Relaxed structures: In0.5Ga0.5As0.75P0.25/Al0.5Ga0.5As on GaAs(001)

Each layer is strained to the substrate's lattice, and an alloy is one quasirandom cell.

A superlattice of the two layers (Al12As43Ga24In12P5), relaxed in r2SCAN:
96
Lattice="7.9917 0 0 0 7.9917 0 0 0 34.913" pbc="T T T"
Ga 4.023 4.018 0.742
In 7.977 4.007 0.776
In 4.046 7.985 0.823
In 7.93 7.977 0.831
As 2.116 4.073 2.245
As 5.885 3.991 2.311
P 5.984 0.011 2.442
As 1.996 7.91 2.386
Ga 5.965 6.008 3.721
Ga 5.948 1.99 3.751
Ga 2.044 5.949 3.788
In 2.043 2.04 3.852
As 7.975 5.899 5.107
As 7.856 2.1 5.239
As 4.032 5.995 5.223
As 4.138 1.988 5.376
Ga 4.081 4.044 6.701
Ga 7.891 4.044 6.676
Ga 4.089 7.934 6.722
In 7.927 7.954 6.697
As 1.984 4.019 7.98
P 5.994 4.113 8.106
As 2.11 7.983 8.106
P 5.902 7.871 8.216
In 5.952 2.029 9.566
Ga 5.992 5.956 9.6
In 2.049 2.045 9.656
In 1.988 5.962 9.702
P 7.846 5.997 11.042
As 7.967 1.977 11.167
As 4.129 5.893 11.179
As 4.033 2.109 11.313
In 7.931 4.068 12.663
In 7.883 7.902 12.706
Ga 4.058 4.047 12.758
In 4.077 7.954 12.758
As 2.068 4.124 14.149
As 1.971 7.865 14.237
As 5.927 4.004 14.318
P 5.997 7.981 14.395
In 1.994 2.022 15.663
Ga 5.985 1.966 15.707
Ga 2.01 5.97 15.726
Ga 5.982 6.021 15.722
As 7.99 5.981 17.131
As 4.072 1.992 17.206
As 7.902 2.002 17.2
As 3.997 5.996 17.155
Ga 4.016 4.007 18.582
Ga 7.964 4.01 18.581
Ga 4.005 7.979 18.592
Al 7.981 7.972 18.566
As 1.995 3.993 19.975
As 5.99 4.007 20.021
As 1.99 7.991 19.983
As 6.001 7.976 20.007
Al 1.997 1.999 21.397
Al 5.993 1.993 21.412
Al 1.997 5.989 21.393
Ga 5.991 5.994 21.433
As 0.003 1.997 22.82
As 3.992 1.995 22.82
As 0.01 5.994 22.827
As 3.984 5.996 22.828
Al 0.003 0 24.238
Al 3.993 0.001 24.244
Al 0.002 3.995 24.233
Ga 3.996 3.996 24.243
As 5.996 0 25.649
As 1.996 0.002 25.652
As 1.993 3.993 25.654
As 6 3.995 25.651
Al 1.994 1.997 27.065
Ga 5.995 1.998 27.07
Ga 1.996 5.993 27.067
Ga 5.996 5.994 27.069
As 0.004 1.991 28.486
As 3.991 1.999 28.469
As 0.002 6.003 28.49
As 3.995 5.994 28.475
Al 0.003 0.004 29.918
Ga 3.998 0.003 29.882
Ga 0.005 3.996 29.889
Ga 3.993 3.994 29.883
As 2.02 0.004 31.323
As 5.977 0.011 31.312
As 2.003 3.995 31.312
As 5.991 3.984 31.288
Al 2.02 2.003 32.739
Al 5.974 2.01 32.732
Al 2.021 5.991 32.729
Ga 5.977 5.981 32.689
As 7.989 1.979 34.088
As 4.019 5.929 34.146
As 7.977 6.009 34.063
As 4.002 2.078 34.177
